Relaxed point defects in TiS2 (Fd-3m)

Each is one defect in a periodic cell, named by the atoms that it adds and removes. Nearby atoms may have rearranged, and its site needn't be the most stable one. Unless it was free, the lattice is the bulk crystal's, which may come from another functional.

One S vacancy (S31Ti16, charge +2), loosely relaxed in r2SCAN:
47
Lattice="0 9.8136 0 -9.8136 0 0 0 0 9.8136" pbc="T T T"
S -4.851 7.366 0.049
Ti -2.43 7.376 0.013
S -0.001 7.427 0.007
S -2.381 9.807 0.017
S -7.317 0.12 0.111
S -9.695 2.484 0.104
S -2.43 4.953 0.059
Ti -0.323 2.469 2.435
Ti -2.535 4.966 2.408
Ti -4.845 7.279 2.406
Ti -7.35 9.488 2.423
S -9.653 0.15 2.486
S -2.566 2.468 2.485
S -9.811 4.835 2.501
S -4.872 4.931 2.499
S -7.336 7.245 2.476
S -2.463 7.342 2.457
S -4.96 9.795 2.492
S -0.035 2.501 4.833
Ti -0.091 4.894 4.849
Ti -4.943 9.722 4.826
S -7.31 9.782 4.829
S -4.878 2.458 4.947
S -2.416 4.897 4.926
S -9.774 7.365 4.95
S -4.915 7.396 4.915
S -2.449 0.04 4.957
Ti -2.471 2.452 4.99
S -7.355 4.938 4.954
Ti -7.358 7.325 4.995
S -7.313 2.479 7.247
Ti -4.838 2.443 7.298
Ti -7.46 5.002 7.309
Ti -0.047 7.403 7.344
Ti -2.514 9.812 7.324
S -4.841 0.05 7.398
S -2.435 2.428 7.364
S -4.86 4.904 7.402
S -9.761 4.956 7.398
S -7.355 7.355 7.359
S -2.418 7.379 7.393
S -9.781 9.806 7.426
Ti -7.342 2.464 9.491
Ti -4.936 4.867 9.675
S -4.981 2.5 9.806
S -7.307 4.828 9.809
Ti -0.033 9.795 9.765

One Ti vacancy (S32Ti15, charge -4), loosely relaxed in r2SCAN:
47
Lattice="0 9.8136 0 -9.8136 0 0 0 0 9.8136" pbc="T T T"
Ti -7.458 2.372 0.012
S -2.496 4.929 0.019
S -4.881 7.342 0.039
S -7.313 0.062 0.071
S -9.757 2.501 0.07
Ti -9.774 2.338 2.363
S -7.383 2.451 2.442
Ti -2.356 4.872 2.435
S -4.879 4.956 2.445
Ti -4.872 7.276 2.356
S -2.478 7.345 2.417
Ti -7.433 9.812 2.357
S -4.933 0.014 2.498
S -2.437 2.488 2.479
S -0.035 4.914 2.495
S -7.328 7.391 2.472
S -9.745 0.08 2.559
Ti -4.917 9.757 4.807
S -2.508 0.039 4.923
Ti -2.427 2.437 4.914
S -0.036 2.506 4.899
Ti -9.781 4.908 4.94
S -7.385 4.938 4.939
S -2.43 4.873 4.858
S -9.771 7.321 4.923
Ti -7.394 7.396 4.901
S -4.941 7.395 4.888
S -7.319 9.771 4.895
S -4.875 2.451 4.962
S -4.901 0.029 7.34
Ti -4.886 2.308 7.327
S -2.493 2.44 7.336
S -9.798 4.938 7.314
S -7.387 7.335 7.341
S -0.069 9.751 7.261
S -7.348 2.479 7.399
Ti -7.363 4.898 7.416
S -4.956 4.9 7.387
S -2.44 7.386 7.38
Ti -9.808 7.441 7.462
Ti -2.334 9.784 7.45
Ti -4.878 4.836 9.745
S -0.058 7.318 9.745
S -2.483 9.759 9.745
S -4.928 2.508 9.81
S -7.318 4.888 9.775
Ti -2.367 7.466 9.808

One interstitial Ti atom (S32Ti17, charge +4), loosely relaxed in r2SCAN:
49
Lattice="0 9.8136 0 -9.8136 0 0 0 0 9.8136" pbc="T T T"
S -7.357 0.049 0.025
S -0.009 2.419 0.004
Ti -7.321 2.453 0.009
S -2.466 4.884 0.017
Ti -5.006 5.025 0.041
Ti -9.698 9.733 0.05
S -7.36 2.426 2.427
S -2.418 2.457 2.431
S -4.854 4.886 2.406
S -2.445 7.348 2.396
S -9.774 9.789 2.4
S -0.014 4.852 2.453
Ti -2.503 5.029 2.545
S -7.321 7.362 2.474
Ti -4.967 7.449 2.512
Ti -7.397 9.811 2.498
S -4.915 9.772 2.465
Ti -9.74 2.551 2.572
S -2.479 0.049 4.906
S -4.881 2.426 4.907
Ti -2.465 2.455 4.88
S -0.061 2.451 4.888
S -7.386 4.924 4.935
S -2.448 4.87 4.898
Ti -9.792 4.976 4.948
S -9.79 7.332 4.897
Ti -7.356 7.342 4.907
S -4.925 7.362 4.87
S -7.351 9.793 4.9
Ti -4.953 9.807 4.942
Ti -2.513 9.743 7.246
Ti -5.025 2.554 7.291
S -9.77 4.885 7.317
Ti -7.419 4.98 7.333
S -7.352 7.331 7.339
S -4.853 9.787 7.324
S -2.456 2.419 7.378
S -7.34 2.451 7.42
S -4.902 4.852 7.383
S -2.411 7.356 7.389
Ti 0 7.467 7.356
S -0.01 9.775 7.372
S -2.426 0.019 9.789
Ti -2.407 2.385 9.788
S -4.879 2.459 9.78
S -7.35 4.869 9.812
S -4.85 7.349 9.805
Ti -2.445 7.296 9.803
S -0.029 7.353 9.773

Ti in place of one S atom (S31Ti17, charge +6), loosely relaxed in r2SCAN:
48
Lattice="0 9.8136 0 -9.8136 0 0 0 0 9.8136" pbc="T T T"
S -7.386 0.035 0.017
S -9.771 2.426 0.022
S -5.025 2.467 0.025
S -7.341 4.781 0.033
S -2.497 4.917 0.031
S -4.897 7.313 0.031
Ti -0.382 2.346 2.344
Ti -7.464 9.428 2.341
S -9.774 0.037 2.409
Ti -2.303 4.981 2.391
S -2.461 7.352 2.417
Ti -4.831 7.503 2.39
S -5.061 0.031 2.458
S -2.599 2.491 2.455
S -9.774 4.75 2.463
S -4.86 4.949 2.535
S -7.323 7.212 2.459
Ti -6.271 3.548 3.53
S -0.012 2.439 4.76
S -7.375 9.804 4.755
S -2.517 0.031 4.888
S -4.883 2.478 4.943
S -2.442 4.874 4.859
Ti -0.156 4.909 4.917
S -9.784 7.299 4.892
S -4.94 7.371 4.861
Ti -4.907 9.656 4.909
Ti -2.346 2.4 4.956
S -7.33 4.933 4.952
Ti -7.415 7.47 4.962
S -7.33 2.485 7.232
S -4.929 0.031 7.313
S -2.464 2.433 7.326
S -9.784 4.888 7.319
S -4.956 4.861 7.348
S -7.387 7.351 7.332
S -2.458 7.36 7.341
S -0.039 9.778 7.335
Ti -0.066 7.37 7.362
Ti -2.448 9.753 7.358
Ti -4.815 2.36 7.484
Ti -7.455 4.997 7.491
Ti -7.434 2.371 9.445
Ti -4.911 4.895 9.606
Ti -0.054 9.763 9.731
Ti -2.462 7.354 9.771
S -0.029 7.363 9.766
S -2.453 9.786 9.764

Ti in place of one S atom (S31Ti17, charge +5, atomic moments summing to 0.8 μB), relaxed in r2SCAN:
48
Lattice="0 9.8136 0 -9.8136 0 0 0 0 9.8136" pbc="T T T"
S -7.378 0.057 0.029
S -9.754 2.436 0.031
S -5.011 2.459 0.001
S -7.352 4.8 0.005
S -2.491 4.925 0.023
S -4.888 7.32 0.024
S -9.748 0.065 2.419
Ti -0.382 2.386 2.369
S -4.86 4.951 2.425
Ti -2.338 4.978 2.395
S -2.465 7.348 2.417
Ti -4.834 7.473 2.395
Ti -7.427 9.431 2.367
S -5.041 0.016 2.462
S -2.607 2.485 2.458
S -9.795 4.772 2.465
S -7.328 7.206 2.46
Ti -6.302 3.515 3.494
S -0.03 2.451 4.77
S -7.363 9.783 4.768
S -2.495 0.016 4.904
S -4.888 2.407 4.943
S -7.406 4.926 4.947
S -2.464 4.864 4.863
Ti -0.158 4.929 4.918
S -9.798 7.319 4.906
S -4.95 7.349 4.864
Ti -4.886 9.654 4.914
Ti -2.381 2.399 4.96
Ti -7.415 7.433 4.963
S -7.325 2.489 7.236
S -4.91 0.022 7.323
S -2.456 2.424 7.332
S -9.791 4.904 7.325
S -4.957 4.857 7.339
S -7.39 7.358 7.334
S -2.458 7.356 7.346
Ti -0.06 7.374 7.368
Ti -2.441 9.753 7.365
S -0.032 9.782 7.35
Ti -4.809 2.366 7.451
Ti -7.446 5.004 7.458
Ti -7.41 2.4 9.459
Ti -4.917 4.891 9.618
Ti -2.462 7.352 9.769
S -0.029 7.376 9.769
S -2.438 9.785 9.768
Ti -0.037 9.78 9.759
